Relaxed point defects in O3Y3F2PZn (P4/nmm)

Each is one defect in a periodic cell, named by the atoms that it adds and removes. Nearby atoms may have rearranged, and its site needn't be the most stable one. Unless it was free, the lattice is the bulk crystal's, which may come from another functional.

One interstitial H atom (F20HO30P10Y30Zn10, charge +1), loosely relaxed in r2SCAN:
101
Lattice="7.7008 -3.8504 0 3.8504 7.7008 0 3.8504 0 19.5934" pbc="T T T"
O 6.733 -2.887 0.013
O 4.806 -0.962 0.006
O 8.658 -0.962 0.007
O 2.882 0.963 0.011
O 6.733 0.963 0.01
O 4.807 2.887 0.01
O 8.657 2.888 0.005
O 2.884 4.814 0.004
O 6.732 4.813 0.001
O 4.807 6.74 0.009
Y 0.958 0.964 1.15
Y 4.81 0.962 1.15
Y 8.66 0.962 1.147
Y 4.809 4.814 1.147
Y 8.657 4.813 1.146
F 6.736 -2.887 2.728
F 4.813 -0.963 2.723
F 8.665 -0.964 2.72
F 2.888 0.963 2.728
F 6.738 0.961 2.721
F 10.587 0.963 2.717
F 4.814 2.888 2.723
F 8.663 2.888 2.721
F 6.737 4.815 2.715
F 4.813 6.74 2.721
Y 2.893 -0.959 4.266
Y 6.743 -0.967 4.265
Y 2.894 2.889 4.266
Y 6.745 2.888 4.261
Y 10.592 2.889 4.267
O 4.82 -0.962 5.422
O 8.669 -0.967 5.415
O 2.898 0.965 5.429
O 6.75 0.962 5.411
O 10.595 0.963 5.41
O 4.822 2.888 5.42
O 8.668 2.888 5.424
O 6.743 4.814 5.408
O 10.592 4.811 5.43
O 4.819 6.743 5.416
Y 8.669 -2.887 6.518
Y 4.836 0.967 6.509
Y 8.673 0.958 6.522
Y 4.82 4.817 6.521
Y 8.657 4.81 6.52
P 6.783 -0.932 8.28
P 10.595 -0.894 8.273
P 10.632 2.825 8.286
P 6.755 2.893 8.302
P 6.761 6.688 8.266
Zn 3.119 0.972 9.467
Zn 10.522 4.791 9.543
Zn 4.86 -0.985 9.817
Zn 8.697 -0.973 9.802
Zn 6.733 0.968 9.818
Zn 8.673 2.843 9.802
Zn 12.564 2.891 9.791
Zn 4.85 2.95 9.809
Zn 6.781 4.811 9.839
Zn 10.598 0.966 9.883
P 8.845 -2.892 11.295
P 8.637 0.943 11.342
P 4.728 0.974 11.273
P 4.835 4.838 11.343
P 8.756 4.794 11.287
H 11.312 4.81 11.714
Y 10.572 -0.965 13.086
Y 6.688 -0.928 13.096
Y 10.531 2.843 13.102
Y 6.712 2.895 13.075
Y 6.717 6.745 13.083
O 10.566 -2.884 14.203
O 4.788 -0.953 14.194
O 8.627 -0.968 14.171
O 6.705 0.973 14.189
O 10.561 0.951 14.209
O 4.796 2.891 14.187
O 8.631 2.88 14.199
O 12.484 2.891 14.17
O 6.726 4.815 14.178
O 10.563 4.81 14.163
Y 12.503 0.965 15.34
Y 8.646 4.814 15.34
Y 12.482 4.812 15.335
Y 4.784 0.973 15.355
Y 8.632 0.951 15.351
F 10.576 -2.884 16.894
F 8.648 -0.963 16.877
F 6.726 0.962 16.889
F 10.575 0.962 16.893
F 4.804 2.891 16.883
F 8.651 2.887 16.888
F 12.503 2.888 16.875
F 6.726 4.814 16.879
F 10.575 4.812 16.873
F 8.652 6.739 16.887
Y 6.729 -0.961 18.464
Y 10.582 -0.962 18.464
Y 6.733 2.888 18.465
Y 10.58 2.884 18.461
Y 14.433 2.89 18.463

One interstitial H atom (F20HO30P10Y30Zn10, charge -1), loosely relaxed in r2SCAN:
101
Lattice="7.7008 -3.8504 0 3.8504 7.7008 0 3.8504 0 19.5934" pbc="T T T"
O 6.755 -2.879 0.03
O 8.671 -0.979 0.03
O 2.871 0.955 0.027
O 4.804 6.756 0.028
Y 4.835 0.954 1.147
Y 8.671 0.987 1.146
Y 4.804 4.792 1.148
Y 8.639 4.823 1.146
Y 0.963 0.964 1.239
F 6.569 -2.922 2.693
F 4.799 -0.96 2.681
F 8.632 -0.795 2.691
F 3.045 1.007 2.69
F 6.68 0.986 2.685
F 10.594 0.97 2.683
F 8.634 2.829 2.685
F 4.84 2.945 2.688
F 6.794 4.786 2.686
F 4.857 6.581 2.691
H 8.652 -2.881 3.921
Y 6.802 -1.033 4.294
Y 2.843 -0.903 4.287
Y 2.83 2.836 4.291
Y 6.742 2.886 4.254
Y 10.658 2.943 4.292
O 4.819 -0.966 5.396
O 6.768 0.957 5.398
O 10.594 0.963 5.395
O 4.814 2.863 5.401
O 8.672 2.911 5.4
O 6.719 4.815 5.398
O 8.674 -0.897 5.518
O 2.959 0.956 5.506
O 10.527 4.814 5.521
O 4.816 6.672 5.51
Y 8.671 -2.89 6.451
Y 4.875 0.94 6.537
Y 8.688 1.021 6.542
Y 4.799 4.756 6.54
Y 8.609 4.832 6.542
P 6.728 -0.951 8.312
P 10.601 -0.955 8.308
P 6.743 2.883 8.3
P 10.582 2.876 8.31
P 6.749 6.728 8.309
Zn 4.811 -0.962 9.821
Zn 8.663 -0.957 9.792
Zn 2.892 0.964 9.785
Zn 6.733 0.96 9.807
Zn 10.588 0.961 9.812
Zn 4.816 2.888 9.803
Zn 8.67 2.882 9.811
Zn 12.515 2.878 9.795
Zn 6.748 4.81 9.8
Zn 10.59 4.812 9.784
P 8.666 -2.89 11.307
P 4.81 0.969 11.335
P 8.656 0.961 11.333
P 4.823 4.808 11.329
P 8.668 4.806 11.331
Y 6.737 -0.962 13.033
Y 10.593 -0.967 13.033
Y 6.736 2.885 13.036
Y 10.586 2.888 13.028
Y 6.737 6.738 13.033
O 10.588 -2.889 14.17
O 4.812 -0.963 14.171
O 8.664 -0.965 14.157
O 6.738 0.959 14.172
O 10.59 0.961 14.154
O 4.813 2.886 14.177
O 8.663 2.885 14.163
O 12.513 2.888 14.158
O 6.738 4.813 14.158
O 10.588 4.812 14.156
Y 4.813 0.961 15.306
Y 8.67 0.958 15.301
Y 12.515 0.968 15.302
Y 8.661 4.807 15.301
Y 12.507 4.815 15.301
F 10.592 -2.889 16.887
F 8.664 -0.963 16.857
F 6.736 0.963 16.886
F 10.594 0.962 16.853
F 4.813 2.883 16.889
F 8.664 2.882 16.859
F 12.512 2.893 16.854
F 6.738 4.814 16.858
F 10.583 4.813 16.854
F 8.664 6.742 16.885
Y 10.587 2.888 18.434
Y 10.606 -0.974 18.464
Y 6.72 -0.95 18.464
Y 6.726 2.871 18.465
Y 14.451 2.906 18.465
O 8.664 -0.962 19.568
O 10.61 0.962 19.565
O 8.662 2.867 19.57
O 12.514 2.911 19.566
O 6.737 4.814 19.568
O 10.566 4.815 19.566

One interstitial H atom (F20HO30P10Y30Zn10, atomic moments summing to 0.5 μB), loosely relaxed in r2SCAN:
101
Lattice="7.7008 -3.8504 0 3.8504 7.7008 0 3.8504 0 19.5934" pbc="T T T"
O 6.747 -2.895 0.036
O 4.826 -0.969 0.003
O 8.678 -0.967 0.012
O 2.894 0.956 0.013
O 6.744 0.955 0.008
O 4.826 2.883 0.009
O 8.675 2.884 0.007
O 2.894 4.805 0.014
O 6.743 4.804 0.013
O 4.827 6.735 0.018
Y 0.97 0.961 1.164
Y 4.819 0.958 1.153
Y 8.665 0.96 1.155
Y 4.814 4.809 1.158
Y 8.665 4.811 1.158
F 6.709 -2.873 2.744
F 4.784 -0.953 2.712
F 8.636 -0.954 2.72
F 2.865 0.973 2.725
F 6.714 0.973 2.712
F 10.561 0.975 2.72
F 4.784 2.899 2.718
F 8.632 2.901 2.718
F 6.71 4.829 2.723
F 4.782 6.751 2.724
Y 2.821 -0.932 4.292
Y 6.677 -0.94 4.292
Y 2.825 2.917 4.293
Y 6.676 2.92 4.285
Y 10.525 2.921 4.297
O 4.745 -0.932 5.415
O 8.598 -0.934 5.427
O 2.819 0.993 5.432
O 6.671 0.997 5.408
O 10.518 0.992 5.417
O 4.749 2.922 5.426
O 8.595 2.924 5.425
O 6.665 4.844 5.423
O 10.519 4.844 5.447
O 4.746 6.773 5.43
Y 4.756 0.993 6.543
Y 8.593 0.997 6.548
Y 8.6 -2.856 6.553
Y 4.741 4.846 6.551
Y 8.584 4.848 6.55
P 6.609 -0.85 8.224
P 10.501 -0.899 8.262
P 6.653 2.926 8.295
P 10.502 2.873 8.262
P 6.647 6.744 8.269
Zn 10.419 4.873 9.573
Zn 8.542 -0.933 9.744
Zn 2.806 1.008 9.676
Zn 4.704 -0.919 9.797
Zn 6.641 1.005 9.823
Zn 10.517 0.982 9.836
Zn 4.723 2.926 9.806
Zn 8.586 2.886 9.806
Zn 12.426 2.901 9.792
Zn 6.677 4.837 9.823
P 8.541 -2.863 11.229
P 4.712 0.982 11.299
P 8.598 0.956 11.313
P 4.769 4.83 11.328
P 8.656 4.831 11.286
H 9.724 -3.017 12.176
Y 6.817 -1.017 13.044
Y 10.665 2.85 13.049
Y 10.703 -1.031 13.085
Y 6.822 2.851 13.057
Y 6.865 6.713 13.099
O 4.915 -1.004 14.208
O 8.745 -1.02 14.154
O 6.816 0.921 14.17
O 10.664 0.924 14.181
O 8.739 2.849 14.174
O 4.908 2.856 14.195
O 12.597 2.865 14.163
O 6.82 4.775 14.189
O 10.662 4.765 14.186
O 10.699 -2.926 14.301
Y 8.739 0.913 15.305
Y 12.591 0.939 15.317
Y 8.746 4.764 15.331
Y 12.586 4.775 15.335
Y 4.922 0.93 15.357
F 10.624 -2.909 16.95
F 8.707 -0.985 16.872
F 6.806 0.941 16.895
F 10.641 0.932 16.889
F 4.869 2.86 16.896
F 8.716 2.863 16.883
F 12.556 2.862 16.879
F 6.788 4.795 16.897
F 10.634 4.79 16.898
F 8.716 6.723 16.906
Y 6.751 -0.972 18.467
Y 10.607 -0.977 18.464
Y 6.754 2.882 18.465
Y 10.602 2.876 18.462
Y 14.457 2.885 18.471
